Relaxed surfaces of TaMo2ITe5 (Pmmn)

Miller indices refer to the conventional cell with roughly a = 3.6 Å, b = 14.2 Å, c = 18.6 Å. A slab's termination, or an adsorbate's site, needn't be the most stable one. Unless it was free, the lattice is the bulk crystal's, which may come from another functional.

A (010) slab (4 I, 8 Mo, 4 Ta and 20 Te atoms), relaxed in r2SCAN+rVV10:
36
Lattice="3.5788 0 0 0 18.5772 0 0 0 25.7288" pbc="T T F"
I 1.789 2.589 7.441
Te 0 5.769 7.477
Te 1.789 8.797 7.529
Te 0 11.854 7.522
Te 1.789 14.91 7.523
Te 0 17.971 7.473
Ta 1.789 0.468 9.297
Ta 0 3.719 9.295
Mo 1.789 6.73 9.303
Mo 0 9.808 9.312
Mo 1.789 12.861 9.311
Mo 0 15.929 9.3
I 1.789 2.592 11.149
Te 0 5.758 11.128
Te 1.789 8.788 11.094
Te 0 11.853 11.103
Te 1.789 14.919 11.084
Te 0 17.98 11.122
Te 1.789 0.597 14.606
Te 0 3.658 14.645
Te 1.789 6.724 14.626
Te 0 9.79 14.635
Te 1.789 12.819 14.601
I 0 15.986 14.58
Mo 1.789 2.648 16.428
Mo 0 5.716 16.417
Mo 1.789 8.769 16.417
Mo 0 11.847 16.426
Ta 1.789 14.858 16.434
Ta 0 18.11 16.432
Te 0 3.667 18.206
Te 1.789 6.723 18.207
Te 0 9.78 18.199
Te 1.789 0.606 18.256
Te 1.789 12.808 18.252
I 0 15.988 18.288

A (031) slab (12 I, 24 Mo, 12 Ta and 60 Te atoms), relaxed in r2SCAN+rVV10:
108
Lattice="3.5788 0 0 0 57.5206 0 0 0 33.3018" pbc="T T F"
I 0 0.523 7.383
Te 1.789 54.89 8.166
Te 0 22.9 8.386
Te 0 52.017 9.025
Ta 1.789 57.275 9.446
Te 1.789 49.058 9.786
Te 1.789 19.499 10.098
Mo 0 54.489 10.199
Ta 1.789 22.296 10.444
Te 0 46.104 10.561
I 0 1.465 10.817
Te 0 16.504 10.884
Mo 1.789 51.49 11.001
Te 1.789 43.129 11.287
Te 1.789 13.47 11.527
Mo 0 48.541 11.772
Te 1.789 55.868 11.756
Mo 0 20.586 11.863
I 0 40.024 12.067
Te 0 10.482 12.184
Te 0 23.321 12.303
Mo 1.789 17.888 12.415
Mo 1.789 45.57 12.537
Te 0 52.936 12.458
I 1.789 7.371 12.925
Te 1.789 36.953 12.912
Mo 0 14.848 13.044
Ta 0 42.551 13.323
Te 1.789 49.968 13.253
Te 0 4.275 13.747
Mo 1.789 11.854 13.725
Te 0 34.033 13.739
Te 1.789 20.202 13.873
Te 0 46.997 14.007
Ta 1.789 39.401 14.147
Ta 0 8.922 14.444
Te 0 17.229 14.359
Te 1.789 31.071 14.516
Te 1.789 1.312 14.556
Te 1.789 44.045 14.818
Mo 0 36.489 14.923
Te 1.789 14.26 15.008
Ta 1.789 5.759 15.249
Te 0 28.114 15.298
Te 0 55.862 15.33
Te 0 11.343 15.726
Mo 1.789 33.512 15.72
I 0 40.964 15.652
Mo 0 2.741 16.023
Te 1.789 25.148 16.013
Te 1.789 52.894 16.123
Te 1.789 37.895 16.438
I 1.789 8.269 16.514
Mo 0 30.554 16.503
I 0 22.059 16.788
Mo 1.789 57.294 16.799
Te 0 49.954 16.864
Te 0 34.954 17.179
Te 0 5.18 17.289
Mo 1.789 27.587 17.279
Te 1.789 18.985 17.576
Mo 0 54.336 17.582
I 1.789 46.884 17.65
Te 1.789 2.214 18.004
Te 1.789 31.987 17.972
Ta 0 24.569 18.052
Te 0 16.068 18.293
Mo 1.789 51.359 18.379
Te 0 43.804 18.484
Te 0 29.016 18.746
Te 0 56.777 18.786
Te 1.789 13.099 18.943
Ta 1.789 21.406 18.858
Ta 0 48.448 19.155
Te 1.789 40.852 19.294
Te 0 10.125 19.429
Mo 0 18.474 19.576
Te 1.789 26.053 19.555
Te 1.789 53.816 19.563
Te 0 37.88 20.049
Ta 1.789 45.298 19.979
Mo 1.789 15.48 20.258
I 0 22.957 20.377
Te 0 50.896 20.39
Te 1.789 34.913 20.844
Mo 0 42.279 20.765
Mo 0 12.44 20.886
Te 1.789 7.007 20.999
Te 1.789 19.846 21.118
I 1.789 47.824 21.235
Mo 1.789 9.742 21.438
Te 0 31.98 21.546
Mo 1.789 39.307 21.53
Te 0 16.858 21.775
Te 0 44.72 22.015
Mo 0 36.358 22.301
Te 1.789 13.824 22.418
I 1.789 28.862 22.485
Te 1.789 41.744 22.741
Ta 0 8.031 22.858
Mo 1.789 33.36 23.102
Te 0 10.829 23.204
Te 0 38.791 23.516
Ta 0 30.574 23.856
Te 1.789 35.831 24.277
Te 1.789 7.428 24.916
Te 0 32.959 25.136
I 1.789 29.805 25.918

A (031) slab (12 I, 24 Mo, 12 Ta and 60 Te atoms), relaxed in r2SCAN+rVV10:
108
Lattice="3.5788 0 0 0 57.5206 0 0 0 33.3018" pbc="T T F"
I 0 0.479 7.314
Te 1.789 54.847 8.101
Te 0 23.017 8.484
Te 0 51.98 8.976
Ta 1.789 57.23 9.38
Te 1.789 49.021 9.752
Te 1.789 19.558 10.144
Mo 0 54.459 10.139
Ta 1.789 22.358 10.517
Te 0 46.07 10.545
I 0 1.435 10.743
Te 0 16.551 10.893
Mo 1.789 51.46 10.955
Te 1.789 43.098 11.291
Te 1.789 13.508 11.507
Mo 0 48.515 11.741
Te 1.789 55.842 11.697
Mo 0 20.632 11.917
Te 0 10.509 12.141
I 0 39.999 12.092
Mo 1.789 17.919 12.439
Te 0 23.363 12.38
Te 0 52.913 12.403
Mo 1.789 45.547 12.525
I 1.789 7.388 12.864
Mo 0 14.874 13.036
Te 1.789 36.934 12.956
Te 1.789 49.95 13.214
Ta 0 42.534 13.331
Te 0 4.28 13.677
Mo 1.789 11.873 13.692
Te 0 34.02 13.795
Te 1.789 20.219 13.919
Te 0 46.984 13.986
Ta 1.789 39.388 14.176
Ta 0 8.933 14.391
Te 0 17.241 14.375
Te 1.789 1.312 14.487
Te 1.789 31.063 14.581
Te 1.789 44.037 14.817
Te 1.789 14.268 14.995
Mo 0 36.48 14.969
Ta 1.789 5.764 15.182
Te 0 55.86 15.267
Te 0 28.11 15.368
Te 0 11.346 15.688
I 0 40.962 15.67
Mo 1.789 33.507 15.779
Mo 0 2.744 15.953
Te 1.789 25.148 16.082
Te 1.789 52.892 16.069
I 1.789 8.269 16.457
Te 1.789 37.895 16.476
Mo 0 30.551 16.569
Mo 1.789 57.297 16.733
I 0 22.059 16.845
Te 0 49.953 16.826
Te 0 5.18 17.22
Te 0 34.956 17.233
Mo 1.789 27.584 17.349
Mo 0 54.341 17.523
Te 1.789 18.981 17.614
I 1.789 46.887 17.632
Te 1.789 2.218 17.934
Te 1.789 31.988 18.035
Ta 0 24.564 18.12
Te 0 16.06 18.307
Mo 1.789 51.368 18.333
Te 0 43.811 18.485
Te 0 56.785 18.72
Te 0 29.016 18.815
Te 1.789 13.087 18.927
Ta 1.789 21.395 18.911
Ta 0 48.46 19.126
Te 1.789 40.865 19.316
Te 0 10.109 19.383
Te 1.789 53.829 19.506
Mo 0 18.455 19.61
Te 1.789 26.047 19.625
Ta 1.789 45.315 19.971
Te 0 37.899 20.088
Mo 1.789 15.454 20.265
Te 0 50.915 20.346
I 0 22.94 20.437
Mo 0 42.301 20.776
Te 1.789 6.965 20.922
Mo 0 12.409 20.863
Te 1.789 34.935 20.898
Te 1.789 19.818 21.161
I 1.789 47.849 21.21
Mo 1.789 9.696 21.385
Te 0 32.007 21.605
Mo 1.789 39.334 21.56
Te 0 16.82 21.794
Te 0 44.751 22.01
Mo 0 36.388 22.347
Te 1.789 13.777 22.409
I 1.789 28.893 22.559
Ta 0 7.97 22.785
Te 1.789 41.779 22.756
Te 0 10.77 23.157
Mo 1.789 33.389 23.163
Te 0 38.828 23.55
Ta 0 30.619 23.921
Te 1.789 35.869 24.326
Te 1.789 7.31 24.818
Te 0 33.001 25.201
I 1.789 29.849 25.987
